Relaxed surfaces of GaFe5Mn2N8 (I4/mmm)

Miller indices refer to the conventional cell with roughly a = 5.9 Å, c = 8.3 Å. A slab's termination, or an adsorbate's site, needn't be the most stable one. Unless it was free, the lattice is the bulk crystal's, which may come from another functional.

A (100) slab (20 Fe, 4 Ga, 8 Mn and 32 N atoms, net moment 15 μB), relaxed in r2SCAN with the first 24 atoms held:
64
Lattice="5.9875 0 0 0.0325 8.4556 0 0 0 26.2091" pbc="T T F"
Mn 0 0 11.617
Fe 2.994 0 11.617
N 3.007 2.122 11.617
N 5.993 2.109 11.617
Mn 0.016 4.228 11.617
Ga 3.01 4.228 11.617
N 0.027 6.346 11.617
N 3.013 6.333 11.617
N 4.509 0.005 13.118
Fe 1.505 2.114 13.105
Fe 4.499 2.114 13.105
N 1.531 4.233 13.092
N 4.489 4.223 13.092
Fe 1.521 6.342 13.105
Fe 4.515 6.342 13.105
N 1.511 8.451 13.118
Ga 0 0 14.592
Mn 2.994 0 14.592
N 3.004 2.118 14.592
N 5.99 2.105 14.592
Fe 0.016 4.228 14.592
Mn 3.01 4.228 14.592
N 3.016 6.337 14.592
N 0.03 6.35 14.592
Ga 1.403 6.205 7.254
N 3.13 1.186 7.392
N 1.514 4.217 7.487
Fe 1.726 2.329 7.611
N 4.515 4.075 7.585
Fe 4.516 2.287 7.711
N 0.114 2.126 8.598
Fe 5.96 4.214 8.669
Mn 2.99 4.405 8.73
N 0.119 6.11 8.83
N 2.879 6.416 8.785
Mn 3.007 8.408 8.817
Fe 4.503 6.407 9.976
Fe 1.408 6.417 10.12
Fe 1.399 2.048 10.205
N 1.575 4.14 10.186
N 4.528 4.203 10.196
N 1.586 0.019 10.297
N 4.388 0.036 10.276
Fe 4.522 2.078 10.257
N 4.596 4.247 15.912
N 1.411 4.264 15.933
Fe 1.545 6.305 15.952
Fe 4.409 6.276 16.004
N 1.551 8.431 16.013
N 4.585 8.368 16.023
Fe 4.386 2.19 16.089
Fe 1.493 2.179 16.233
N 3.097 1.882 17.379
N 5.857 2.189 17.425
Mn 5.984 4.18 17.392
Mn 5.967 0.177 17.479
Fe 2.983 8.442 17.54
N 3.124 6.353 17.611
Fe 1.539 6.515 18.498
Fe 4.735 6.557 18.598
N 1.538 8.303 18.624
N 4.524 8.445 18.722
N 0.153 5.414 18.817
Ga 4.381 1.978 18.955

A (100) slab (20 Fe, 4 Ga, 8 Mn and 32 N atoms, net moment 11.8 μB), relaxed in r2SCAN with the first 32 atoms held:
64
Lattice="5.9875 0 0 0.0325 8.4556 0 0 0 24.7082" pbc="T T F"
Mn 0 0 10.116
Fe 2.994 0 10.116
N 3.007 2.122 10.116
N 5.993 2.109 10.116
Mn 0.016 4.228 10.116
Ga 3.01 4.228 10.116
N 0.027 6.346 10.116
N 3.013 6.333 10.116
N 4.509 0.005 11.617
Fe 1.505 2.114 11.604
Fe 4.499 2.114 11.604
N 1.531 4.233 11.591
N 4.489 4.223 11.591
Fe 1.521 6.342 11.604
Fe 4.515 6.342 11.604
N 1.511 8.451 11.617
Ga 0 0 13.092
Mn 2.994 0 13.092
N 3.004 2.118 13.092
N 5.99 2.105 13.092
Fe 0.016 4.228 13.092
Mn 3.01 4.228 13.092
N 3.016 6.337 13.092
N 0.03 6.35 13.092
N 4.509 0.005 14.566
Fe 1.505 2.114 14.579
Fe 4.499 2.114 14.579
N 1.531 4.233 14.592
N 4.489 4.223 14.592
Fe 1.521 6.342 14.579
Fe 4.515 6.342 14.579
N 1.511 8.451 14.566
Ga 0 0 7.008
Mn 2.994 0 7.264
N 3.015 2.13 7.318
Mn 3.01 4.228 7.295
N 3.005 6.325 7.318
N 5.966 2.239 7.352
N 0.054 6.217 7.352
Fe 0.016 4.228 7.464
Fe 1.56 2.062 8.544
Fe 4.546 2.08 8.54
Fe 1.474 6.376 8.54
Fe 4.46 6.393 8.544
N 4.559 0.017 8.632
N 1.461 8.438 8.632
N 1.507 4.235 8.718
N 4.513 4.221 8.718
N 2.955 2.127 16.137
N 5.976 2.106 16.113
N 0.044 6.35 16.113
N 3.065 6.329 16.137
Mn 0 0 16.176
Mn 0.016 4.228 16.159
Ga 3.01 4.228 16.151
Fe 2.994 0 16.342
Fe 4.473 2.061 17.386
Fe 1.43 2.312 17.352
Fe 4.59 6.144 17.352
Fe 1.547 6.394 17.386
N 4.533 0.141 17.491
N 4.557 4.183 17.466
N 1.463 4.272 17.466
N 1.487 8.314 17.491

A (103) slab (25 Fe, 5 Ga, 10 Mn and 40 N atoms, net moment 11.5 μB), relaxed in r2SCAN with the first 32 atoms held:
80
Lattice="5.9875 0 0 -2.9775 9.8778 0 0 0 27.661" pbc="T T F"
N 1.531 0.455 11.608
N 4.489 0.451 11.599
N 0.027 5.406 11.602
N 3.013 5.4 11.59
Fe 1.521 4.059 12.235
Fe 4.515 4.059 12.235
Ga 0.032 8.998 12.235
Mn 3.026 8.998 12.235
N 0.03 2.718 12.879
N 3.016 2.712 12.867
N -1.446 7.667 12.87
N 1.511 7.663 12.861
Fe 1.521 1.37 13.508
Fe 4.515 1.37 13.508
Mn 0.032 6.308 13.508
Fe 3.026 6.308 13.508
N 0.027 0.027 14.149
N 3.013 0.021 14.137
N 1.511 4.95 14.146
N -1.446 4.954 14.155
Ga 0.032 3.619 14.782
Mn 3.026 3.619 14.782
Fe -1.456 8.558 14.782
Fe 1.537 8.558 14.782
N 1.511 2.284 15.409
N 4.541 2.288 15.418
N 0.038 7.211 15.415
N 3.04 7.217 15.426
Mn 0.032 0.93 16.056
Fe 3.026 0.93 16.056
Fe -1.456 5.869 16.056
Fe 1.537 5.869 16.056
Ga 3.016 9.478 7.119
Mn 0.103 9.577 7.446
N 2.984 1.591 7.512
N 1.538 8.277 7.74
N -1.444 8.41 7.813
Mn 3.055 7.074 8.473
Fe 0.091 7.159 8.482
N 0.05 0.89 8.662
Fe 4.396 1.818 8.65
Fe 1.633 1.936 8.653
N -1.503 5.777 9.067
N 1.511 5.834 9.095
Mn 0.039 4.506 9.606
Ga 3.03 4.538 9.717
Fe -1.663 9.33 9.747
Fe 1.416 9.336 9.765
N 4.511 3.102 10.123
N 1.588 3.175 10.153
N -0.039 8.198 10.304
N 2.972 8.109 10.36
Fe -0.126 1.824 11.045
Mn 2.97 1.779 11.02
Fe -1.392 6.653 10.995
Fe 1.571 6.671 11.004
N 3.014 4.71 16.544
N -1.418 9.426 16.502
N 1.558 9.431 16.543
N -0.022 4.754 16.584
Mn 0.077 8.171 17.188
Ga 3.087 8.203 17.227
Fe 1.513 2.781 17.626
Fe 4.466 2.817 17.659
N -1.387 6.978 17.8
N 1.601 7.013 17.846
N -0.005 1.686 17.883
N 3.012 1.685 17.937
Mn 2.94 5.266 18.546
Fe -0.06 5.141 18.633
N 1.58 4.24 18.866
N 4.387 4.229 18.921
Fe 3.105 0.127 19.071
Fe 0.042 0.223 19.18
Fe 1.553 7.387 19.631
Fe -1.401 7.49 19.673
N 1.606 9.139 19.797
N -1.365 9.37 19.775
N 3.002 6.548 20.02
N 0.158 6.526 20.081

A (110) slab (15 Fe, 3 Ga, 6 Mn and 24 N atoms, net moment 9 μB), relaxed in r2SCAN with the first 16 atoms held:
48
Lattice="5.9661 0 0 -0.0095 5.9824 0 0 0 24.8582" pbc="T T F"
N 0.026 0.059 11.361
N 3.01 0.061 11.381
Mn 1.514 1.561 11.383
Fe 4.497 1.561 11.383
N 0.018 3.061 11.384
N 3.002 3.062 11.405
Fe 1.509 4.552 11.383
Mn 4.492 4.552 11.383
Fe 0.03 0.078 13.493
Fe 3.013 0.078 13.493
N 1.531 1.593 13.497
N 4.498 1.583 13.497
Fe 0.025 3.069 13.493
Ga 3.008 3.069 13.493
N 4.485 4.546 13.49
N 1.517 4.556 13.49
Mn 1.453 1.562 7.137
Mn 4.49 4.527 7.139
N 0.024 0.034 7.191
N 2.996 0.032 7.162
N 2.975 3.024 7.174
N 5.938 3.01 7.164
Fe 1.556 4.615 7.217
Fe 4.44 1.597 7.271
Fe 2.849 2.962 9.234
Fe 5.849 3.085 9.202
Fe 2.956 5.974 9.241
Ga 0.001 0.065 9.252
N 1.505 1.501 9.34
N 4.492 1.527 9.296
N 1.513 4.529 9.293
N 4.509 4.571 9.354
N 2.904 0.073 15.609
N 5.886 0.064 15.603
Mn 1.625 1.611 15.614
N 0.159 3.064 15.608
N 3.098 3.054 15.578
Mn 4.397 4.632 15.6
Fe 1.399 4.696 15.568
Fe 4.66 1.659 15.674
Fe 3.349 2.944 17.607
Fe 0.395 2.981 17.637
N 1.822 1.68 17.663
N 4.115 4.699 17.703
Fe 2.592 5.911 17.664
N 4.858 1.715 17.766
Ga 5.595 5.936 17.752
N 1.125 4.753 17.885

A (001) slab (15 Fe, 3 Ga, 6 Mn and 24 N atoms, net moment 9 μB), relaxed in r2SCAN with the first 16 atoms held:
48
Lattice="5.9515 0 0 0 5.9875 0 0 0 24.8629" pbc="T T F"
N 0 0.035 11.368
N 2.976 0.038 11.372
Fe 1.488 1.537 11.376
Fe 4.464 1.537 11.376
N 0 3.037 11.381
N 2.976 3.04 11.385
Fe 1.488 4.531 11.376
Fe 4.464 4.531 11.376
Fe 0 0.049 13.49
Mn 2.976 0.049 13.49
N 1.501 1.563 13.495
N 4.451 1.563 13.495
Mn 0 3.042 13.49
Ga 2.976 3.042 13.49
N 1.501 4.521 13.485
N 4.451 4.521 13.485
N 0 0.021 7.148
N 2.976 0.038 7.247
Fe 1.5 1.541 7.207
Fe 4.452 1.541 7.207
N 0 3.005 7.245
N 2.976 3.006 7.155
Fe 1.481 4.526 7.251
Fe 4.47 4.526 7.251
Ga 0 0.043 9.246
Mn 2.976 0.011 9.264
N 1.473 1.508 9.275
N 4.479 1.508 9.275
Mn 0 3.034 9.269
Fe 2.976 2.959 9.255
N 1.478 4.538 9.283
N 4.474 4.538 9.283
N 2.976 0.065 15.525
N 0 3.054 15.518
N 0 0.083 15.599
Fe 1.486 1.562 15.639
Fe 4.466 1.562 15.639
N 2.976 3.055 15.589
Fe 1.487 4.559 15.632
Fe 4.464 4.559 15.632
Ga 0 0.069 17.663
N 1.486 1.558 17.714
N 4.466 1.558 17.714
Fe 2.976 2.943 17.651
Mn 0 3.106 17.738
N 1.469 4.573 17.732
N 4.482 4.573 17.732
Mn 2.976 5.983 17.731
